Relaxed structures: P21/c XeF4(10-2) on Pnma LaScO3(001)

1 cell of XeF4(10-2) on 1 of LaScO3(001), with [010] along [100]; the film is strained by +2.5% and −1.2% in the plane and −0.7% along its normal. The learned potential PET-MAD placed the film on the substrate, for up to three pairs of terminations. DFT then relaxed up to 6 Å on each side of the interface, with the rest of the substrate held and the rest of the film rigid, and the same atoms of each slab alone.

The interface (48 F, 14 La, 42 O, 14 Sc and 12 Xe atoms), relaxed in r2SCAN+rVV10:
130
Lattice="5.7861 0 0 0 8.0829 0 0 0 53.76" pbc="T T F"
O 3.635 0.083 6.685
O 1.977 3.937 6.753
O 0.246 6.12 7.195
La 3.037 2.162 7.644
La 2.69 6.165 7.595
Sc 5.449 8.001 7.643
Sc 0.191 4.121 7.67
O 5.593 2.027 7.925
O 4.074 4.418 8.719
O 4.284 7.495 9.128
O 1.315 7.734 9.169
O 1.11 4.314 9.427
O 2.726 2.021 9.954
La 5.61 6.052 10.43
La 0.249 2.026 10.508
Sc 2.928 4.052 10.492
Sc 2.899 8.072 10.513
O 3.047 6.041 11.075
O 4.627 3.619 11.622
O 4.588 0.496 11.702
O 1.713 0.427 12.165
O 1.713 3.614 12.165
O 0.188 6.062 12.758
Sc 0 0 13.322
La 3.147 2.021 13.259
Sc 0 4.041 13.322
La 2.639 6.062 13.384
O 5.598 2.021 13.886
O 4.073 4.469 14.479
O 4.073 7.655 14.479
O 1.18 4.469 15.001
O 1.18 7.655 15.001
O 2.705 2.021 15.594
La 5.532 6.062 16.096
Sc 2.893 0 16.158
La 0.254 2.021 16.22
Sc 2.893 4.041 16.158
O 3.081 6.062 16.722
O 4.606 0.427 17.315
O 4.606 3.614 17.315
O 1.713 0.427 17.837
O 1.713 3.614 17.837
O 0.188 6.062 18.43
La 3.147 2.021 18.932
Sc 0 0 18.994
Sc 0 4.041 18.994
La 2.639 6.062 19.056
O 5.598 2.021 19.558
O 4.073 4.469 20.151
O 4.073 7.655 20.151
O 1.248 4.471 20.612
O 1.252 7.653 20.627
O 2.736 2.019 21.27
La 5.537 6.046 21.773
Sc 2.891 0.003 21.914
Sc 2.895 4.037 21.894
La 0.309 2.041 21.957
O 3.008 6.063 22.469
O 4.801 0.165 22.678
O 4.78 3.876 22.7
O 1.712 0.476 23.549
O 1.662 3.588 23.474
O 0.166 6.055 24.151
Sc 5.695 0.01 24.519
O 5.289 1.993 24.628
Sc 5.592 4.015 24.613
La 2.507 5.961 24.958
O 3.82 4.186 25.439
F 3.884 7.861 25.404
La 2.749 2.083 25.471
F 1.214 4.191 26.074
O 1.164 7.912 26.218
F 3.543 1.663 27.428
F 3.248 6.158 27.371
F 0.789 2.088 27.509
Xe 0.628 0.161 28.068
F 0.509 6.295 28.328
Xe 3.515 4.625 28.743
F 0.752 3.359 29.921
F 3.16 7.578 29.878
F 0.123 0.372 30.018
F 3.747 3.261 30.142
F 1.545 5.527 31.347
F 2.388 1.514 31.523
Xe 0.593 3.867 31.806
Xe 3.435 7.984 31.783
F 4.446 6.298 32.018
F 5.45 2.213 32.291
F 3.368 3.789 33.248
F 0.741 7.836 33.249
F 3.626 0.455 33.663
F 0.474 4.497 33.665
F 1.468 2.113 34.641
F 2.618 6.152 34.628
Xe 0.6 0.396 35.108
Xe 3.5 4.45 35.103
F 4.386 2.746 35.57
F 5.512 6.773 35.578
F 3.368 0.354 36.547
F 0.741 4.4 36.548
F 0.474 1.061 36.964
F 3.626 5.103 36.962
F 2.618 2.716 37.927
F 1.468 6.76 37.94
Xe 3.5 1.014 38.402
Xe 0.6 5.043 38.407
F 5.512 3.337 38.877
F 4.386 7.393 38.869
F 0.741 0.964 39.847
F 3.368 5.001 39.846
F 3.626 1.667 40.261
F 0.474 5.708 40.263
F 2.633 7.264 41.332
F 1.466 3.236 41.363
Xe 0.605 1.497 41.748
Xe 3.513 5.543 41.745
F 4.394 3.827 42.166
F 5.523 7.858 42.163
F 3.405 1.382 43.195
F 0.725 5.469 43.208
F 0.462 1.992 43.669
F 3.637 6.061 43.663
F 2.607 3.607 44.653
F 1.485 7.673 44.761
Xe 3.478 1.89 45.108
Xe 0.639 5.922 45.135
F 4.363 0.172 45.538
F 5.554 4.186 45.516
F 3.479 2.421 46.991
F 0.584 6.387 47.034

The strained slab of P21/c XeF4(10-2) alone (48 F and 12 Xe atoms), relaxed in r2SCAN+rVV10:
60
Lattice="5.7861 0 0 0 8.0829 0 0 0 33.6" pbc="T T F"
F 3.569 2.884 6.584
F 0.809 6.959 6.564
F 1.537 1.109 8.007
F 2.822 5.135 7.993
Xe 0.717 7.463 8.436
Xe 3.645 3.414 8.45
F 4.457 1.679 8.898
F 5.692 5.722 8.857
F 0.859 3.283 9.947
F 3.501 7.313 9.948
F 3.748 3.961 10.343
F 0.607 7.988 10.334
F 2.76 1.496 11.386
F 1.593 5.543 11.393
Xe 0.731 3.838 11.83
Xe 3.627 7.878 11.829
F 5.654 2.13 12.268
F 4.494 6.176 12.28
F 3.498 3.693 13.292
F 0.87 7.739 13.293
F 3.756 0.359 13.707
F 0.603 4.4 13.708
F 1.598 2.016 14.684
F 2.748 6.055 14.671
Xe 3.629 4.353 15.147
Xe 0.729 0.3 15.152
F 4.516 2.649 15.614
F 5.642 6.676 15.622
F 3.498 0.257 16.591
F 0.87 4.303 16.592
F 0.603 0.964 17.007
F 3.756 5.006 17.006
F 2.748 2.619 17.97
F 1.598 6.663 17.983
Xe 3.629 0.917 18.446
Xe 0.729 4.947 18.45
F 5.642 3.24 18.921
F 4.516 7.296 18.913
F 0.87 0.867 19.891
F 3.498 4.904 19.89
F 3.756 1.57 20.305
F 0.603 5.612 20.306
F 1.596 3.139 21.406
F 2.762 7.168 21.376
Xe 0.734 1.401 21.791
Xe 3.643 5.446 21.789
F 4.523 3.73 22.209
F 5.653 7.761 22.207
F 3.535 1.285 23.238
F 0.854 5.372 23.252
F 0.591 1.896 23.713
F 3.767 5.964 23.707
F 2.737 3.51 24.696
F 1.614 7.576 24.805
Xe 3.608 1.793 25.151
Xe 0.768 5.826 25.179
F 4.492 0.076 25.581
F 5.683 4.089 25.56
F 3.609 2.325 27.034
F 0.713 6.29 27.078

The interface (48 F, 14 La, 42 O, 14 Sc and 12 Xe atoms), relaxed in r2SCAN+rVV10:
130
Lattice="5.7861 0 0 0 8.0829 0 0 0 53.76" pbc="T T F"
O 2.027 0.126 6.657
O 2.025 3.919 6.653
O 0.11 6.065 7.097
La 2.761 6.067 7.396
La 3.05 2.028 7.469
Sc 0.2 4.091 7.553
Sc 0.201 8.038 7.555
O 5.535 2.023 7.695
O 4.121 4.442 8.662
O 4.125 7.679 8.665
O 1.122 4.363 9.288
O 1.125 7.756 9.285
O 2.673 2.022 9.766
La 5.508 6.062 10.239
Sc 2.917 4.045 10.325
Sc 2.918 8.081 10.325
La 0.252 2.023 10.389
O 3.098 6.063 10.884
O 4.594 0.462 11.499
O 4.593 3.58 11.499
O 1.713 0.427 11.999
O 1.713 3.614 11.999
O 0.188 6.062 12.592
La 3.147 2.021 13.094
Sc 0 0 13.156
Sc 0 4.041 13.156
La 2.639 6.062 13.218
O 5.598 2.021 13.72
O 4.073 4.469 14.313
O 4.073 7.655 14.313
O 1.18 4.469 14.836
O 1.18 7.655 14.836
O 2.705 2.021 15.428
La 5.532 6.062 15.93
Sc 2.893 0 15.992
Sc 2.893 4.041 15.992
La 0.254 2.021 16.055
O 3.081 6.062 16.556
O 4.606 0.427 17.149
O 4.606 3.614 17.149
O 1.713 0.427 17.672
O 1.713 3.614 17.672
O 0.188 6.062 18.264
Sc 0 0 18.828
La 3.147 2.021 18.766
Sc 0 4.041 18.828
La 2.639 6.062 18.891
O 5.598 2.021 19.393
O 4.073 4.469 19.985
O 4.073 7.655 19.985
O 1.226 4.464 20.46
O 1.216 7.66 20.472
O 2.767 2.018 21.088
La 5.535 6.047 21.648
Sc 2.882 4.05 21.729
Sc 2.88 8.066 21.727
La 0.268 2.022 21.789
O 3.005 6.057 22.162
O 4.736 0.102 22.634
O 4.771 3.912 22.55
O 1.683 0.558 23.293
O 1.652 3.459 23.281
O 0.301 6.048 24.135
Sc 5.764 0.001 24.394
O 5.185 1.981 24.373
Sc 5.6 4.024 24.446
La 2.797 2.088 24.998
O 3.84 4.158 25.331
La 2.49 5.972 25.454
F 1.362 0.2 25.862
F 1.208 3.852 25.916
O 4.219 7.891 25.881
F 2.521 1.976 27.443
F 1.785 6.18 27.459
F 4.498 5.839 27.561
F 5.153 1.67 27.732
Xe 4.791 7.806 27.788
Xe 2.693 3.511 28.833
F 5.217 7.792 29.759
F 2.381 0.565 29.863
F 5.678 4.832 29.912
F 2.855 4.907 30.205
F 0.688 2.688 31.37
F 1.568 6.703 31.56
Xe 2.61 0.236 31.783
Xe 5.539 4.365 31.804
F 3.608 1.938 31.986
F 4.63 6.043 32.254
F 5.686 0.441 33.263
F 2.527 4.477 33.264
F 5.428 3.775 33.678
F 2.795 7.816 33.679
F 0.65 6.161 34.643
F 1.8 2.117 34.656
Xe 2.668 3.834 35.123
Xe 5.555 7.863 35.118
F 4.668 1.484 35.585
F 3.542 5.54 35.593
F 5.686 3.877 36.562
F 2.527 7.913 36.563
F 2.795 3.169 36.978
F 5.428 7.21 36.977
F 0.65 1.514 37.942
F 1.8 5.553 37.955
Xe 5.555 3.216 38.417
Xe 2.668 7.27 38.422
F 3.542 0.893 38.892
F 4.668 4.92 38.884
F 2.527 3.266 39.862
F 5.686 7.312 39.861
F 5.428 2.563 40.276
F 2.795 6.605 40.277
F 0.635 5.049 41.347
F 1.802 0.994 41.378
Xe 2.664 2.733 41.763
Xe 5.541 6.77 41.76
F 4.661 0.403 42.18
F 3.531 4.455 42.178
F 5.649 2.849 43.21
F 2.543 6.844 43.223
F 2.806 2.238 43.684
F 5.417 6.252 43.678
F 0.661 0.623 44.667
F 1.784 4.64 44.776
Xe 5.576 2.34 45.122
Xe 2.629 6.391 45.15
F 3.501 0.044 45.531
F 4.692 4.058 45.552
F 5.575 1.809 47.006
F 2.685 5.926 47.049
